Relaxed point defects in ZnBeS2 (R3m)

Each is one defect in a periodic cell, named by the atoms that it adds and removes. Nearby atoms may have rearranged, and its site needn't be the most stable one. Unless it was free, the lattice is the bulk crystal's, which may come from another functional.

Ag in place of one Be atom (AgBe11S24Zn12, charge -1), loosely relaxed in r2SCAN:
48
Lattice="-7.2584 2.0953 -5.9561 -1.8146 -7.3336 -5.9561 -9.073 1.0477 5.9561" pbc="T T T"
S -9.113 -5.266 -9.535
Be -9.064 -3.168 -8.914
S -12.725 -3.133 -6.902
S -5.394 -3.118 -6.883
S -3.624 -6.292 -6.828
S -9.071 -3.153 -6.825
S -7.258 -0.002 -6.83
Zn -10.931 -4.173 -5.969
Zn -7.21 -4.17 -5.995
Zn -14.507 -4.193 -5.912
Zn -9.075 -1.049 -5.942
Zn -7.264 2.085 -5.889
S -11.17 -4.041 -3.712
S -6.987 -4.039 -3.748
S -12.698 -1.052 -3.651
S -14.565 -4.196 -3.593
S -3.559 -4.184 -3.634
S -16.356 -1.096 -3.59
S -9.077 -1.056 -3.635
S -5.398 -1 -3.631
S -10.891 2.089 -3.633
Ag -9.089 -5.256 -3.197
Be -12.759 -5.202 -2.97
Be -5.39 -5.195 -3.027
Be -14.503 -2.094 -2.998
Be -10.931 -2.092 -2.997
Be -7.191 -2.079 -3.026
Be -3.592 -2.08 -2.984
Be -12.715 0.999 -3
Be -9.093 1.03 -2.962
Be -5.455 1.061 -2.962
S -10.868 -2.09 -0.891
S -7.254 -2.124 -0.944
S -3.625 -2.09 -0.894
S -9.077 1.044 -0.87
S -5.454 1.047 -0.875
S -12.691 1.053 -0.894
S -9.076 -5.243 -0.675
Zn -5.448 -3.151 -0.011
Zn -12.68 -3.142 0.004
Zn -9.061 -3.14 0.047
Zn -14.505 0.011 0.009
Zn -10.898 -0.004 0.024
Zn -7.267 -0.047 -0.014
Zn -3.634 0.006 0.016
S -7.266 -0.332 2.241
S -10.874 0.004 2.338
Be -9.065 -1.124 2.984

Ag in place of one Be atom (AgBe11S24Zn12, charge -3), loosely relaxed in r2SCAN:
48
Lattice="-7.2584 2.0953 -5.9561 -1.8146 -7.3336 -5.9561 -9.073 1.0477 5.9561" pbc="T T T"
S -9.124 -5.268 -9.624
Be -9.046 -3.153 -9.021
S -9.034 -3.056 -6.984
S -3.637 -6.309 -6.799
S -12.527 -3.205 -6.788
S -5.542 -3.206 -6.848
S -7.277 -0.003 -6.803
Zn -3.693 -4.171 -5.988
Zn -14.454 -4.137 -6.008
Zn -5.456 -1.123 -5.99
Zn -9.101 -1.062 -5.936
Zn -10.497 -4.399 -5.756
Zn -7.711 -4.45 -5.691
Ag -9.101 -5.267 -3.704
S -14.588 -4.176 -3.673
S -3.536 -4.173 -3.669
S -16.345 -1.122 -3.669
S -5.374 -0.98 -3.669
S -11.303 -4 -3.566
S -6.822 -3.939 -3.569
S -12.702 -1.051 -3.621
S -9.089 -1.103 -3.639
S -10.93 2.1 -3.635
Be -9.139 1.003 -3.053
Be -5.441 1.073 -3.068
Be -14.515 -2.103 -2.952
Be -3.594 -2.081 -2.989
Be -12.831 -5.174 -2.929
Be -5.31 -5.148 -2.899
Be -10.988 -2.088 -2.94
Be -7.116 -2.024 -2.904
Be -12.738 0.951 -2.942
S -9.158 0.995 -1.008
S -5.354 1.038 -1.029
S -9.007 -5.209 -0.89
S -3.649 -2.104 -0.895
S -10.894 -2.094 -0.847
S -7.225 -1.925 -0.833
S -12.704 1.033 -0.85
Zn -10.793 -6.238 -0.031
Zn -5.504 -3.184 -0.025
Zn -8.995 -3.13 -0.048
Zn -10.893 -0.005 0.049
Zn -3.66 -0.01 0.023
Zn -7.245 0.421 0.193
S -7.295 -0.467 2.387
S -10.872 0.01 2.362
Be -9.074 -1.2 3.026

Ag in place of one Be atom (AgBe11S24Zn12, charge -2, atomic moments summing to 0.4 μB), loosely relaxed in r2SCAN:
48
Lattice="-7.2584 2.0953 -5.9561 -1.8146 -7.3336 -5.9561 -9.073 1.0477 5.9561" pbc="T T T"
S -9.119 -5.272 -9.58
Be -9.053 -3.168 -8.963
S -5.458 -3.155 -6.854
S -9.056 -3.119 -6.886
S -3.643 -6.301 -6.81
S -12.633 -3.173 -6.836
S -7.275 0 -6.81
Zn -14.519 -4.156 -5.964
Zn -3.636 -4.188 -5.954
Zn -12.731 -1.073 -5.96
Zn -5.443 -1.057 -5.961
Zn -10.775 -4.26 -5.871
Zn -7.341 -4.235 -5.873
Zn -18.083 -4.149 -5.948
Zn -9.088 -1.056 -5.928
Ag -9.073 -5.245 -3.716
S -14.584 -4.183 -3.63
S -3.547 -4.18 -3.634
S -11.245 -4.016 -3.625
S -6.897 -3.986 -3.645
S -16.355 -1.116 -3.628
S -12.706 -1.057 -3.626
S -9.079 -1.08 -3.624
S -5.39 -0.989 -3.639
S -10.914 2.097 -3.621
Be -5.338 -5.174 -2.955
Be -14.511 -2.097 -2.973
Be -10.966 -2.085 -2.955
Be -3.603 -2.084 -2.971
Be -7.144 -2.043 -2.954
Be -12.725 0.966 -2.958
Be -9.122 1.013 -3.002
Be -5.448 1.069 -3.007
Be -12.804 -5.185 -2.943
S -9.045 -5.229 -0.878
S -10.881 -2.09 -0.859
S -3.64 -2.101 -0.88
S -7.244 -2.033 -0.878
S -12.689 1.043 -0.862
S -9.11 1.017 -0.929
S -5.417 1.05 -0.929
Zn -9.04 -3.173 -0.005
Zn -3.65 -0.006 0.032
Zn -10.891 -0.006 0.05
Zn -7.255 0.116 0.089
S -7.281 -0.407 2.332
S -10.878 0.001 2.362
Be -9.075 -1.167 3.012

Ag in place of one Be atom (AgBe11S24Zn12, atomic moments summing to 0.8 μB), loosely relaxed in r2SCAN:
48
Lattice="-7.2584 2.0953 -5.9561 -1.8146 -7.3336 -5.9561 -9.073 1.0477 5.9561" pbc="T T T"
S -9.102 -5.263 -9.559
Be -9.061 -3.172 -8.921
S -12.701 -3.131 -6.879
S -5.41 -3.13 -6.862
S -3.637 -6.282 -6.839
S -9.068 -3.156 -6.823
S -7.252 -0.021 -6.84
Zn -10.91 -4.183 -5.955
Zn -7.227 -4.182 -5.972
Zn -12.697 -1.047 -5.955
Zn -14.469 -4.21 -5.925
Zn -9.078 -1.053 -5.936
Zn -5.428 -1.043 -5.937
Zn -7.305 2.058 -5.92
S -11.151 -4.047 -3.675
S -6.989 -4.046 -3.7
S -14.568 -4.19 -3.611
S -3.557 -4.19 -3.625
S -16.351 -1.107 -3.615
S -12.703 -1.059 -3.642
S -9.07 -1.057 -3.629
S -5.398 -0.998 -3.623
S -10.884 2.09 -3.626
Ag -9.067 -5.249 -3.129
Be -12.768 -5.221 -2.979
Be -5.363 -5.214 -3.01
Be -14.509 -2.099 -2.993
Be -10.924 -2.073 -2.988
Be -7.19 -2.051 -3.014
Be -3.599 -2.087 -2.979
Be -12.693 0.991 -2.992
Be -9.093 1.027 -2.971
Be -5.455 1.06 -2.967
S -10.875 -2.085 -0.889
S -7.246 -2.117 -0.928
S -3.621 -2.092 -0.89
S -12.688 1.045 -0.893
S -9.065 1.046 -0.872
S -5.449 1.048 -0.87
S -9.076 -5.252 -0.69
Zn -12.683 -3.138 0.016
Zn -9.062 -3.109 0.024
Zn -10.889 0 0.03
Zn -7.259 -0.039 -0.008
Zn -3.634 -0.002 0.022
S -7.259 -0.318 2.274
S -10.876 -0.003 2.339
Be -9.081 -1.131 2.977
